Relaxed surfaces of Hg2Ti10B16Pb (P3m1)

Miller indices refer to the conventional cell with roughly a = 3.1 Å, c = 38.0 Å. A slab's termination, or an adsorbate's site, needn't be the most stable one. Unless it was free, the lattice is the bulk crystal's, which may come from another functional.

A (10-13) slab (64 B, 8 Hg, 4 Pb and 40 Ti atoms), relaxed in r2SCAN with the first 53 atoms held:
116
Lattice="3.0529 0 0 1.5265 38.7101 0 0 0 27.7169" pbc="T T F"
B 1.526 33.072 11.533
Ti 1.526 24.841 11.61
B 3.053 29.745 11.736
B 1.526 8.859 11.866
Ti 1.526 0.705 11.96
Ti 3.053 13.683 11.976
B 3.053 5.533 12.07
B 3.053 23.087 12.144
Ti 1.526 27.991 12.27
Hg 1.526 36.904 12.335
B 3.053 32.908 12.399
B 1.526 12.009 12.526
Ti 1.526 3.779 12.604
B 3.053 8.678 12.729
B 3.053 26.237 12.803
Ti 1.526 31.138 12.928
B 1.526 22.898 13.004
B 3.053 2.025 13.137
Ti 1.526 6.925 13.262
Hg 1.526 15.769 13.313
B 3.053 11.836 13.39
B 3.053 29.38 13.461
Ti 3.053 21.23 13.555
Ti 1.526 34.212 13.572
B 1.526 26.057 13.666
B 3.053 5.175 13.796
Ti 1.526 10.075 13.921
Pb 1.526 18.652 13.916
B 1.526 1.829 13.996
B 3.053 32.53 14.12
Ti 3.053 24.299 14.198
B 1.526 29.203 14.324
Ti 3.053 0.163 14.548
B 3.053 8.317 14.454
Ti 1.526 13.141 14.563
B 1.526 4.991 14.658
B 1.526 22.545 14.731
Ti 3.053 27.45 14.858
Hg 3.053 36.362 14.922
B 1.526 32.366 14.986
B 3.053 11.467 15.113
Ti 3.053 3.237 15.191
B 1.526 8.137 15.317
B 1.526 25.696 15.391
Ti 3.053 30.596 15.516
B 3.053 22.356 15.592
B 1.526 1.483 15.725
Ti 3.053 6.384 15.85
Hg 3.053 15.227 15.9
B 1.526 11.294 15.978
B 1.526 28.839 16.049
Ti 1.526 20.688 16.143
Ti 3.053 33.67 16.16
B 1.526 12.93 7.665
B 3.053 12.83 8.16
B 3.053 30.355 8.568
Ti 1.526 11.017 8.842
B 1.526 30.183 9.057
B 3.053 33.6 9.273
B 3.053 9.425 9.381
Ti 1.526 14.17 9.44
B 1.526 23.55 9.847
Ti 3.053 28.411 9.768
B 1.526 33.535 9.791
B 3.053 12.488 9.941
B 1.526 9.125 10.08
B 1.526 26.826 10.284
Hg 3.053 16.379 10.376
B 3.053 23.397 10.354
Ti 3.053 31.673 10.365
B 1.526 2.524 10.82
Ti 3.053 7.415 10.76
B 1.526 12.325 10.811
Pb 3.053 19.228 10.839
B 1.526 29.879 10.848
Ti 1.526 21.714 11.032
B 3.053 26.575 11.044
Ti 3.053 34.795 11.107
B 3.053 2.388 11.345
B 1.526 5.81 11.287
Ti 3.053 10.605 11.39
B 3.053 25.524 16.238
B 1.526 4.659 16.387
Ti 3.053 9.521 16.439
B 3.053 1.284 16.561
Ti 1.526 23.756 16.736
B 1.526 31.998 16.707
Pb 3.053 18.033 16.857
B 3.053 28.667 16.922
Ti 3.053 12.682 17.033
B 1.526 7.838 17.115
B 3.053 4.481 17.247
Ti 3.053 38.345 17.16
B 3.053 22.031 17.322
Ti 1.526 26.881 17.37
Hg 1.526 35.833 17.508
B 3.053 31.817 17.589
Ti 1.526 2.699 17.729
B 3.053 7.514 17.834
Ti 1.526 30.1 17.941
B 3.053 25.226 18.034
B 1.526 21.854 18.186
B 3.053 0.982 18.305
Ti 1.526 5.885 18.363
Ti 1.526 33.203 18.636
B 1.526 24.918 18.746
Hg 1.526 14.62 18.795
Ti 3.053 20.245 18.761
B 3.053 4.181 19.038
B 1.526 0.792 19.186
Ti 3.053 23.321 19.207
Ti 1.526 37.823 19.602
B 1.526 3.857 19.751
Pb 1.526 17.737 19.814
Ti 3.053 2.27 20.193
Hg 3.053 35.272 20.283

A (10-12) slab (64 B, 8 Hg, 4 Pb and 40 Ti atoms), relaxed in r2SCAN with the first 48 atoms held:
116
Lattice="3.0529 0 0 0 38.256 0 0 0 26.557" pbc="T T F"
Hg 1.526 37.403 11.157
B 1.526 12.829 11.287
Ti 1.526 25.318 11.251
Pb 0 19.665 11.351
Ti 0 7.921 11.492
B 0 33.42 11.491
B 1.526 3.024 11.698
Ti 1.526 28.506 11.696
Ti 0 11.108 11.937
B 0 23.605 11.901
B 1.526 6.211 12.143
Ti 1.526 31.69 12.14
B 0 26.792 12.346
Ti 0 14.211 12.37
B 0 2.886 12.569
B 1.526 9.391 12.587
Ti 1.526 34.801 12.574
B 1.526 23.474 12.773
B 0 29.973 12.79
B 0 6.086 13.016
B 1.526 12.578 13.032
Ti 1.526 1.262 13.232
B 1.526 26.671 13.219
B 0 33.16 13.235
Ti 0 21.847 13.436
B 0 9.269 13.46
Hg 1.526 16.382 13.563
Ti 1.526 4.372 13.666
B 1.526 29.854 13.663
Hg 0 37.037 13.776
B 0 12.464 13.906
Ti 0 24.953 13.869
Pb 1.526 19.299 13.97
Ti 1.526 7.556 14.111
B 1.526 33.055 14.11
B 0 2.658 14.317
Ti 0 28.141 14.314
B 1.526 23.239 14.52
Ti 1.526 10.742 14.555
B 0 5.846 14.762
Ti 0 31.325 14.758
Ti 1.526 13.846 14.988
B 1.526 26.427 14.965
B 1.526 2.52 15.188
B 0 9.025 15.206
Ti 0 34.436 15.192
B 0 23.109 15.391
B 1.526 29.607 15.408
B 1.526 10.041 7.641
B 0 30.62 7.842
B 0 9.896 8.14
B 1.526 13.289 8.116
B 1.526 30.479 8.34
B 0 33.901 8.326
B 0 13.288 8.641
B 1.526 33.875 8.848
Ti 1.526 8.17 8.962
Ti 0 28.753 9.166
B 0 3.282 9.396
Ti 1.526 11.465 9.352
Ti 0 32.055 9.547
B 0 6.632 9.593
B 1.526 23.896 9.578
B 1.526 27.212 9.793
B 1.526 3.208 9.907
B 0 9.707 9.945
Ti 1.526 14.624 9.853
B 0 23.792 10.095
B 1.526 30.292 10.146
Ti 0 35.221 10.073
B 1.526 6.427 10.363
B 0 12.969 10.42
Hg 0 16.868 10.624
B 0 27.009 10.567
B 1.526 33.552 10.621
Ti 0 1.543 10.712
B 1.526 9.615 10.833
Ti 1.526 22.168 10.886
B 0 30.201 11.035
Ti 0 4.747 11.059
B 1.526 5.73 15.621
B 0 12.226 15.651
B 0 26.315 15.822
Ti 0 0.912 15.879
B 1.526 32.804 15.852
B 1.526 8.915 16.089
Ti 1.526 21.481 16.088
Ti 0 4 16.239
Hg 0 16.053 16.279
B 0 29.496 16.291
Ti 1.526 24.584 16.44
Hg 1.526 36.684 16.397
B 1.526 12.092 16.54
Ti 0 7.162 16.659
B 0 32.683 16.743
B 1.526 2.327 16.937
Ti 1.526 27.746 16.858
Ti 0 10.413 17.015
Pb 0 18.903 17.012
B 0 22.908 17.149
Ti 1.526 30.994 17.211
B 1.526 5.557 17.434
Ti 0 13.544 17.503
B 0 26.142 17.634
Ti 1.526 34.137 17.694
B 0 2.195 17.827
B 1.526 22.798 18.026
B 0 5.3 18.168
Ti 1.526 0.549 18.358
B 1.526 25.887 18.365
Ti 1.526 3.734 18.728
Ti 0 21.242 18.731
Ti 0 24.327 18.94
Hg 1.526 15.568 19.159
Hg 0 36.307 19.205
Pb 1.526 18.79 19.969

A (01-13) slab (64 B, 8 Hg, 4 Pb and 40 Ti atoms), relaxed in r2SCAN with the first 53 atoms held:
116
Lattice="3.0529 0 0 -1.5265 38.7101 0 0 0 27.7167" pbc="T T F"
B 1.526 4.011 11.532
Ti 1.526 12.241 11.61
B 0 7.339 11.736
B 1.526 28.224 11.866
Ti 0 23.396 11.976
Ti 1.526 36.379 11.96
B 0 13.995 12.144
B 0 31.55 12.07
Hg 1.526 0.18 12.334
Ti 1.526 9.092 12.27
B 0 4.176 12.398
B 1.526 25.074 12.526
Ti 1.526 33.305 12.603
B 0 28.404 12.729
B 0 10.845 12.803
Ti 1.526 5.946 12.928
B 1.526 14.184 13.005
B 0 35.059 13.137
Pb 1.526 21.18 13.341
Ti 1.526 30.158 13.262
B 0 25.245 13.39
B 0 7.703 13.461
Ti 1.526 2.872 13.572
Ti 0 15.85 13.556
B 1.526 11.026 13.666
B 0 31.908 13.796
Hg 1.526 18.297 13.944
Ti 1.526 27.008 13.922
B 1.526 35.255 13.996
B 0 4.553 14.12
Ti 0 12.783 14.198
B 1.526 7.881 14.324
B 0 28.765 14.454
Ti 0 36.921 14.547
Ti 1.526 23.938 14.564
B 1.526 14.537 14.731
B 1.526 32.092 14.658
Hg 0 0.722 14.922
Ti 0 9.634 14.857
B 1.526 4.718 14.986
B 0 25.615 15.113
Ti 0 33.846 15.191
B 1.526 28.946 15.317
B 1.526 11.387 15.391
Ti 0 6.488 15.516
B 0 14.725 15.592
B 1.526 35.6 15.724
Ti 0 30.7 15.85
Pb 0 21.722 15.929
B 1.526 8.245 16.049
B 1.526 25.787 15.978
Ti 1.526 16.392 16.144
Ti 0 3.414 16.159
B 1.526 24.231 7.62
B 0 24.3 8.126
B 0 6.729 8.568
Ti 1.526 26.097 8.835
B 1.526 6.901 9.057
B 0 3.483 9.273
Ti 1.526 22.95 9.369
B 0 27.677 9.386
B 1.526 3.549 9.791
Ti 0 8.672 9.767
B 1.526 13.581 9.86
B 0 24.601 9.928
B 1.526 27.972 10.085
Pb 0 20.593 10.192
B 1.526 10.254 10.285
Ti 0 5.41 10.364
B 0 13.707 10.362
B 1.526 7.204 10.848
B 1.526 24.754 10.799
Ti 0 29.672 10.762
B 1.526 34.559 10.819
Hg 0 17.797 10.94
B 0 10.51 11.042
Ti 0 2.289 11.107
Ti 1.526 15.406 11.06
B 1.526 31.277 11.288
B 0 34.696 11.344
Ti 0 26.479 11.387
B 0 11.559 16.24
Ti 0 27.564 16.441
B 1.526 32.424 16.387
Hg 0 18.881 16.633
B 0 35.8 16.56
B 1.526 5.085 16.707
Ti 1.526 13.333 16.739
B 0 8.416 16.922
Ti 0 24.456 17.083
B 1.526 29.249 17.114
B 0 32.603 17.247
Ti 1.526 37.449 17.159
B 0 15.061 17.316
Ti 1.526 10.205 17.371
Hg 1.526 1.251 17.508
B 0 5.267 17.589
Ti 1.526 34.384 17.728
B 0 29.57 17.834
Ti 1.526 6.983 17.941
B 0 11.861 18.037
B 1.526 15.244 18.195
B 0 36.102 18.305
Ti 1.526 31.199 18.364
Ti 1.526 3.881 18.636
Ti 0 16.927 18.621
B 1.526 12.171 18.749
Pb 1.526 22.517 18.92
B 0 32.903 19.038
Ti 0 13.776 19.198
B 1.526 36.292 19.186
Hg 1.526 19.36 19.471
Ti 0 37.97 19.603
B 1.526 33.228 19.751
Ti 0 34.814 20.193
Hg 0 1.811 20.281

A (01-13) slab (64 B, 8 Hg, 4 Pb and 40 Ti atoms), relaxed in r2SCAN with the first 53 atoms held:
116
Lattice="3.0529 0 0 -1.5265 38.7101 0 0 0 27.4479" pbc="T T F"
Hg 0 17.755 11.356
B 0 34.714 11.408
B 1.526 4.011 11.532
Ti 1.526 12.241 11.61
B 0 7.339 11.736
B 1.526 28.224 11.866
Ti 0 23.396 11.976
Ti 1.526 36.379 11.96
B 0 13.995 12.144
B 0 31.55 12.07
Hg 1.526 0.18 12.334
Ti 1.526 9.092 12.27
B 0 4.176 12.398
B 1.526 25.074 12.526
Ti 1.526 33.305 12.603
B 0 28.404 12.729
B 0 10.845 12.803
Ti 1.526 5.946 12.928
B 1.526 14.184 13.005
B 0 35.059 13.137
Pb 1.526 21.18 13.341
Ti 1.526 30.158 13.262
B 0 25.245 13.39
B 0 7.703 13.461
Ti 1.526 2.872 13.572
Ti 0 15.85 13.556
B 1.526 11.026 13.666
B 0 31.908 13.796
Hg 1.526 18.297 13.944
Ti 1.526 27.008 13.922
B 1.526 35.255 13.996
B 0 4.553 14.12
Ti 0 12.783 14.198
B 1.526 7.881 14.324
B 0 28.765 14.454
Ti 0 36.921 14.547
Ti 1.526 23.938 14.564
B 1.526 14.537 14.731
B 1.526 32.092 14.658
Hg 0 0.722 14.922
Ti 0 9.634 14.857
B 1.526 4.718 14.986
B 0 25.615 15.113
Ti 0 33.846 15.191
B 1.526 28.946 15.317
B 1.526 11.387 15.391
Ti 0 6.488 15.516
B 0 14.725 15.592
B 1.526 35.6 15.724
Ti 0 30.7 15.85
Pb 0 21.722 15.929
B 1.526 8.245 16.049
B 1.526 25.787 15.978
B 1.526 24.172 7.643
B 0 24.227 8.16
Ti 1.526 29.215 8.258
B 0 6.728 8.568
B 0 30.776 8.711
Ti 1.526 26.003 8.836
B 1.526 6.901 9.057
B 0 3.488 9.272
B 0 27.75 9.28
Ti 1.526 22.893 9.402
B 1.526 31.1 9.428
B 1.526 3.55 9.79
Ti 0 8.672 9.767
B 1.526 13.571 9.853
B 0 24.554 9.94
B 1.526 27.913 10.141
Ti 0 32.801 10.105
Pb 0 20.495 10.239
B 1.526 10.253 10.285
Ti 0 5.411 10.366
B 0 13.696 10.361
B 1.526 34.441 10.639
Ti 0 29.633 10.732
B 1.526 7.204 10.848
B 1.526 24.731 10.799
B 0 10.509 11.042
Ti 0 2.289 11.107
Ti 1.526 15.377 11.054
B 1.526 31.4 11.209
Ti 0 26.486 11.353
Ti 0 3.419 16.182
B 0 11.556 16.24
Ti 1.526 16.384 16.211
Ti 0 27.501 16.417
B 1.526 32.446 16.449
Hg 0 18.866 16.619
B 0 35.776 16.593
B 1.526 5.09 16.709
Ti 1.526 13.323 16.745
B 0 8.415 16.92
Ti 0 24.44 17.075
B 1.526 29.261 17.108
Ti 1.526 37.461 17.09
B 0 32.722 17.199
B 0 15.037 17.335
Ti 1.526 10.199 17.37
Hg 1.526 1.231 17.531
B 0 5.274 17.595
B 0 29.389 17.617
Ti 1.526 34.35 17.707
Ti 1.526 6.987 17.942
B 0 11.848 18.037
B 1.526 15.215 18.222
B 0 36.104 18.353
Ti 1.526 3.88 18.635
Ti 0 16.912 18.636
B 1.526 12.151 18.752
Pb 1.526 22.505 18.915
B 1.526 36.473 19.084
Ti 0 13.749 19.213
Hg 1.526 19.347 19.473
Ti 0 37.912 19.677
Hg 0 1.826 20.273

A (01-12) slab (64 B, 8 Hg, 4 Pb and 40 Ti atoms), relaxed in r2SCAN with the first 48 atoms held:
116
Lattice="3.0529 0 0 0 38.256 0 0 0 26.5759" pbc="T T F"
Hg 1.526 0.121 11.157
Ti 1.526 12.204 11.251
B 1.526 24.692 11.287
Hg 0 17.722 11.37
B 0 4.104 11.491
Ti 0 29.603 11.492
Ti 1.526 9.018 11.695
B 1.526 34.5 11.698
B 0 13.918 11.901
Ti 0 26.415 11.937
Ti 1.526 5.834 12.14
B 1.526 31.313 12.143
B 0 10.731 12.346
Ti 0 23.309 12.37
Ti 1.526 2.724 12.574
B 1.526 28.132 12.587
B 0 34.638 12.569
B 0 7.551 12.79
B 1.526 14.047 12.773
B 1.526 24.945 13.032
B 0 31.438 13.016
B 0 4.363 13.235
B 1.526 10.852 13.219
Ti 1.526 36.263 13.232
Ti 0 15.673 13.436
B 0 28.254 13.46
Pb 1.526 21.005 13.582
B 1.526 7.67 13.663
Ti 1.526 33.152 13.666
Hg 0 0.487 13.776
Ti 0 12.57 13.869
B 0 25.058 13.906
Hg 1.526 18.088 13.989
B 1.526 4.469 14.11
Ti 1.526 29.968 14.11
Ti 0 9.383 14.314
B 0 34.866 14.317
B 1.526 14.283 14.52
Ti 1.526 26.78 14.555
Ti 0 6.199 14.758
B 0 31.678 14.762
B 1.526 11.096 14.965
Ti 1.526 23.674 14.989
Ti 0 3.089 15.192
B 0 28.498 15.206
B 1.526 35.004 15.187
B 1.526 7.916 15.408
B 0 14.413 15.392
B 1.526 27.485 7.644
B 0 6.904 7.842
B 1.526 24.265 8.1
B 0 27.634 8.142
B 0 3.623 8.326
B 1.526 7.045 8.34
B 0 24.251 8.629
B 1.526 3.649 8.849
Ti 1.526 29.356 8.962
Ti 0 8.77 9.165
Ti 1.526 26.068 9.354
B 0 34.242 9.396
Ti 0 5.469 9.548
B 1.526 13.649 9.586
B 0 30.894 9.593
B 1.526 10.31 9.793
Ti 1.526 22.911 9.83
B 0 27.821 9.947
B 1.526 34.315 9.907
Ti 0 2.303 10.073
B 1.526 7.231 10.145
B 0 13.739 10.103
B 0 24.554 10.415
B 1.526 31.098 10.363
Pb 0 20.497 10.509
B 1.526 3.972 10.62
B 0 10.514 10.566
Ti 0 35.981 10.712
B 1.526 27.912 10.834
Ti 1.526 15.37 10.907
B 0 7.322 11.035
Ti 0 32.777 11.059
B 1.526 31.795 15.621
B 0 25.306 15.657
B 0 11.208 15.823
B 1.526 4.72 15.852
Ti 0 36.613 15.879
Ti 1.526 16.033 16.127
B 1.526 28.614 16.087
Ti 0 33.524 16.239
B 0 8.027 16.291
Hg 1.526 0.842 16.397
Ti 1.526 12.937 16.447
B 1.526 25.44 16.532
Pb 0 21.435 16.56
B 0 4.841 16.744
Hg 0 18.496 16.693
Ti 0 30.365 16.655
Ti 1.526 9.778 16.859
B 1.526 35.198 16.937
Ti 0 27.123 17.015
Ti 1.526 6.529 17.211
B 0 14.608 17.153
B 1.526 31.966 17.435
B 0 11.378 17.636
Ti 0 24.124 17.625
Ti 1.526 3.387 17.694
B 0 35.329 17.827
B 1.526 14.725 18.051
B 0 32.225 18.167
B 1.526 11.632 18.371
Ti 1.526 36.976 18.357
Ti 0 16.397 18.563
Ti 1.526 33.791 18.727
Ti 0 13.195 18.939
Hg 0 1.218 19.207
Pb 1.526 22.119 19.463
Hg 1.526 18.783 19.623

A (01-11) slab (64 B, 8 Hg, 4 Pb and 40 Ti atoms), relaxed in r2SCAN with the first 51 atoms held:
116
Lattice="3.0529 0 0 -1.5265 37.9809 0 0 0 27.3909" pbc="T T F"
B 0 10.563 11.408
Ti 0 35.789 11.415
B 0 7.36 11.632
Ti 0 32.656 11.634
B 0 4.15 11.856
Ti 0 29.449 11.857
Hg 0 0.245 12.128
B 1.526 13.842 12.063
Ti 0 26.238 12.082
B 1.526 10.624 12.288
Ti 0 23.109 12.3
B 1.526 34.321 12.401
B 1.526 7.419 12.511
B 1.526 31.11 12.625
B 1.526 4.195 12.736
Ti 0 15.418 12.837
B 1.526 27.907 12.848
Ti 0 12.292 13.055
B 1.526 24.696 13.073
Ti 0 9.083 13.279
Pb 1.526 20.728 13.349
B 0 34.398 13.279
Ti 0 5.876 13.502
B 0 31.175 13.504
Hg 1.526 17.789 13.554
Ti 0 2.743 13.721
B 0 27.968 13.728
B 1.526 13.957 13.822
B 1.526 10.747 14.046
B 0 24.748 13.952
Ti 1.526 35.973 14.052
B 1.526 7.544 14.269
Ti 1.526 32.84 14.271
B 1.526 4.334 14.493
Ti 1.526 29.633 14.495
B 0 14.026 14.701
Ti 1.526 26.422 14.719
Hg 1.526 0.429 14.766
B 0 10.808 14.925
Ti 1.526 23.294 14.937
B 0 34.505 15.038
B 0 7.603 15.149
B 0 31.294 15.262
B 0 4.379 15.374
Ti 1.526 15.602 15.474
B 0 28.091 15.486
Ti 1.526 12.477 15.692
B 0 24.88 15.71
Ti 1.526 9.267 15.916
B 1.526 34.582 15.916
Pb 0 20.912 15.987
B 1.526 30.813 7.671
B 1.526 24.463 8.09
B 0 30.842 8.173
B 0 24.449 8.613
B 1.526 13.696 8.874
B 1.526 10.42 9.061
Ti 1.526 32.55 9.088
B 1.526 7.193 9.284
Ti 1.526 29.304 9.315
B 0 13.788 9.386
Ti 1.526 26.097 9.537
B 1.526 3.901 9.552
B 0 10.451 9.606
Ti 1.526 22.973 9.658
B 0 7.233 9.828
B 0 34.09 9.832
B 0 30.96 9.986
B 0 3.905 10.072
Pb 0 20.546 10.142
B 0 27.743 10.214
Ti 1.526 15.342 10.326
B 0 24.525 10.432
Ti 1.526 12.15 10.458
Hg 0 17.707 10.548
B 1.526 34.293 10.563
Ti 1.526 8.907 10.691
Ti 1.526 5.663 10.901
B 1.526 31.012 10.874
B 1.526 27.797 11.081
Ti 1.526 2.483 11.22
B 0 13.813 11.189
B 1.526 24.58 11.309
Ti 1.526 6.053 16.137
B 1.526 31.371 16.134
Hg 0 17.999 16.295
Ti 1.526 2.935 16.381
B 1.526 28.151 16.36
B 0 14.149 16.456
B 1.526 24.914 16.592
Ti 0 36.17 16.645
B 0 10.933 16.683
Ti 0 33.054 16.833
B 0 7.725 16.904
Ti 0 29.811 17.044
B 0 4.517 17.135
Ti 0 26.601 17.268
Hg 0 0.589 17.421
B 1.526 14.197 17.353
Ti 0 23.438 17.495
B 1.526 10.992 17.576
B 1.526 34.641 17.709
B 1.526 7.791 17.793
B 1.526 4.583 18.034
Ti 0 15.806 18.019
Ti 0 12.658 18.181
B 1.526 28.277 18.168
Ti 0 9.44 18.405
B 0 34.899 18.479
Ti 0 6.235 18.627
B 0 28.318 18.678
Ti 0 3.061 18.885
Pb 1.526 21.29 19.062
Hg 1.526 18.107 19.167
Ti 1.526 36.266 19.263
Hg 1.526 0.796 20.217

A (10-11) slab (64 B, 8 Hg, 4 Pb and 40 Ti atoms), relaxed in r2SCAN with the first 51 atoms held:
116
Lattice="3.0529 0 0 1.5265 37.9809 0 0 0 27.3909" pbc="T T F"
Ti 3.053 2.007 11.415
B 3.053 27.232 11.408
Ti 3.053 5.14 11.634
B 3.053 30.435 11.632
Ti 3.053 8.347 11.857
B 3.053 33.646 11.856
Ti 3.053 11.556 12.081
B 1.526 23.951 12.063
Hg 3.053 37.551 12.128
Ti 3.053 14.682 12.3
B 1.526 27.171 12.288
B 1.526 3.475 12.401
B 1.526 30.377 12.511
B 1.526 6.685 12.625
B 1.526 33.601 12.736
B 1.526 9.888 12.848
Ti 3.053 22.373 12.836
B 1.526 13.098 13.072
Ti 3.053 25.502 13.055
B 3.053 3.397 13.279
Hg 1.526 16.93 13.34
Ti 3.053 28.713 13.279
B 3.053 6.621 13.504
Pb 1.526 19.869 13.545
Ti 3.053 31.92 13.502
B 3.053 9.827 13.728
Ti 3.053 35.053 13.721
B 1.526 23.837 13.822
B 3.053 13.045 13.952
B 1.526 27.048 14.046
Ti 1.526 1.823 14.053
Ti 1.526 4.956 14.271
B 1.526 30.251 14.269
Ti 1.526 8.163 14.495
B 1.526 33.462 14.493
Ti 1.526 11.372 14.719
B 3.053 23.767 14.7
Hg 1.526 37.367 14.766
Ti 1.526 14.498 14.937
B 3.053 26.987 14.925
B 3.053 3.291 15.038
B 3.053 30.193 15.149
B 3.053 6.501 15.262
B 3.053 33.417 15.374
B 3.053 9.704 15.486
Ti 1.526 22.189 15.474
B 3.053 12.914 15.71
Ti 1.526 25.318 15.692
B 1.526 3.213 15.916
Ti 1.526 28.529 15.916
Hg 3.053 16.746 15.977
B 1.526 6.943 7.65
B 1.526 10.222 7.864
B 1.526 13.509 8.134
B 3.053 6.859 8.16
B 3.053 10.185 8.402
B 3.053 13.526 8.656
B 1.526 24.176 8.85
Ti 1.526 5.205 9.092
B 1.526 27.378 9.062
Ti 1.526 8.483 9.257
B 1.526 30.605 9.285
B 3.053 24.051 9.368
Ti 1.526 11.76 9.487
B 3.053 27.357 9.61
B 1.526 33.894 9.552
B 3.053 3.696 9.837
Ti 1.526 14.93 9.794
B 3.053 30.565 9.829
B 3.053 6.807 9.975
B 3.053 33.891 10.072
B 3.053 10.066 10.2
Ti 1.526 22.512 10.273
B 3.053 13.307 10.45
Hg 3.053 17.213 10.392
Pb 3.053 20.057 10.424
Ti 1.526 25.662 10.462
B 1.526 3.496 10.573
Ti 1.526 28.89 10.691
B 1.526 6.767 10.867
Ti 1.526 32.133 10.902
B 1.526 10.009 11.081
B 3.053 23.992 11.183
Ti 1.526 35.312 11.22
B 1.526 13.224 11.328
B 1.526 6.452 16.149
Ti 1.526 31.744 16.137
B 1.526 9.643 16.376
Ti 1.526 34.861 16.382
Pb 3.053 19.658 16.546
B 3.053 23.652 16.465
Ti 3.053 1.627 16.648
B 1.526 12.847 16.605
B 3.053 26.863 16.683
Ti 3.053 4.742 16.843
B 3.053 30.071 16.903
Ti 3.053 7.994 16.978
B 3.053 33.278 17.135
Ti 3.053 11.204 17.211
B 1.526 23.606 17.347
Hg 3.053 37.206 17.418
Ti 3.053 14.367 17.464
B 1.526 26.808 17.573
B 1.526 3.159 17.712
B 1.526 30.006 17.792
B 1.526 33.212 18.033
Ti 3.053 22.086 18.141
Ti 3.053 25.147 18.186
Ti 3.053 28.359 18.403
B 3.053 2.901 18.483
Ti 3.053 31.561 18.628
Hg 1.526 16.53 18.927
Ti 3.053 34.735 18.885
Ti 1.526 1.531 19.263
Pb 1.526 19.752 19.522
Hg 1.526 37.006 20.21

A (10-10) slab (64 B, 8 Hg, 4 Pb and 40 Ti atoms), relaxed in r2SCAN with the first 58 atoms held:
116
Lattice="3.0529 0 0 0 37.8887 0 0 0 26.1569" pbc="T T F"
B 1.526 3.898 10.875
B 1.526 7.129 10.875
B 1.526 10.342 10.875
B 1.526 13.569 10.875
B 1.526 24.316 10.875
B 1.526 27.544 10.875
B 1.526 30.758 10.875
B 1.526 33.99 10.875
Ti 0 2.381 11.756
Ti 0 5.521 11.756
Ti 0 8.736 11.756
Ti 0 11.953 11.756
Ti 0 15.087 11.756
Ti 0 22.797 11.756
Ti 0 25.933 11.756
Ti 0 29.152 11.756
Ti 0 32.366 11.756
Ti 0 35.507 11.756
Hg 1.526 -0.001 12.638
B 1.526 3.914 12.638
B 1.526 7.132 12.638
B 1.526 10.343 12.638
B 1.526 13.561 12.638
Hg 1.526 17.402 12.638
Pb 1.526 20.347 12.638
B 1.526 24.326 12.638
B 1.526 27.544 12.638
B 1.526 30.755 12.638
B 1.526 33.974 12.638
B 0 3.898 13.519
B 0 7.129 13.519
B 0 10.342 13.519
B 0 13.569 13.519
B 0 24.316 13.519
B 0 27.544 13.519
B 0 30.758 13.519
B 0 33.99 13.519
Ti 1.526 2.381 14.4
Ti 1.526 5.521 14.4
Ti 1.526 8.736 14.4
Ti 1.526 11.953 14.4
Ti 1.526 15.087 14.4
Ti 1.526 22.797 14.4
Ti 1.526 25.933 14.4
Ti 1.526 29.152 14.4
Ti 1.526 32.366 14.4
Ti 1.526 35.507 14.4
Hg 0 -0.001 15.282
B 0 3.914 15.282
B 0 7.132 15.282
B 0 10.343 15.282
B 0 13.561 15.282
Hg 0 17.402 15.282
Pb 0 20.347 15.282
B 0 24.326 15.282
B 0 27.544 15.282
B 0 30.755 15.282
B 0 33.974 15.282
B 1.526 7.122 7.641
B 1.526 10.364 7.642
B 1.526 3.831 7.675
B 1.526 13.646 7.683
B 1.526 24.432 7.652
B 1.526 30.724 7.655
B 1.526 34.013 7.663
B 0 3.795 8.197
B 0 7.127 8.185
B 0 10.357 8.186
B 0 13.702 8.201
B 0 24.38 8.174
B 0 30.669 8.181
B 0 34.065 8.188
Ti 1.526 5.484 9.149
Ti 1.526 22.837 9.112
Ti 1.526 32.368 9.139
Ti 1.526 2.297 9.231
Ti 1.526 8.74 9.162
Ti 1.526 11.995 9.155
Ti 1.526 15.186 9.247
Ti 1.526 25.957 9.214
Ti 1.526 29.131 9.213
Ti 1.526 35.562 9.208
Pb 0 20.384 9.424
Hg 0 17.526 9.654
Hg 0 37.873 9.866
B 0 3.88 9.997
B 0 7.126 9.99
B 0 10.351 9.99
B 0 13.6 10.001
B 0 24.329 9.994
B 0 27.55 10.011
B 0 30.739 9.992
B 0 33.998 9.995
B 1.526 3.913 16.178
B 1.526 7.135 16.174
B 1.526 10.341 16.176
B 1.526 13.553 16.179
B 1.526 24.299 16.166
B 1.526 27.543 16.156
B 1.526 30.782 16.166
B 1.526 33.986 16.175
Ti 0 2.345 16.931
Ti 0 5.519 16.893
Ti 0 8.738 16.897
Ti 0 11.959 16.897
Ti 0 15.127 16.936
Ti 0 32.385 16.878
Ti 0 35.543 16.93
Ti 0 22.765 16.961
Ti 0 25.936 16.955
Ti 0 29.142 16.964
B 1.526 27.545 17.968
Hg 1.526 -0.002 18.119
Hg 1.526 17.352 18.203
Pb 1.526 20.51 18.366
B 0 27.55 18.485
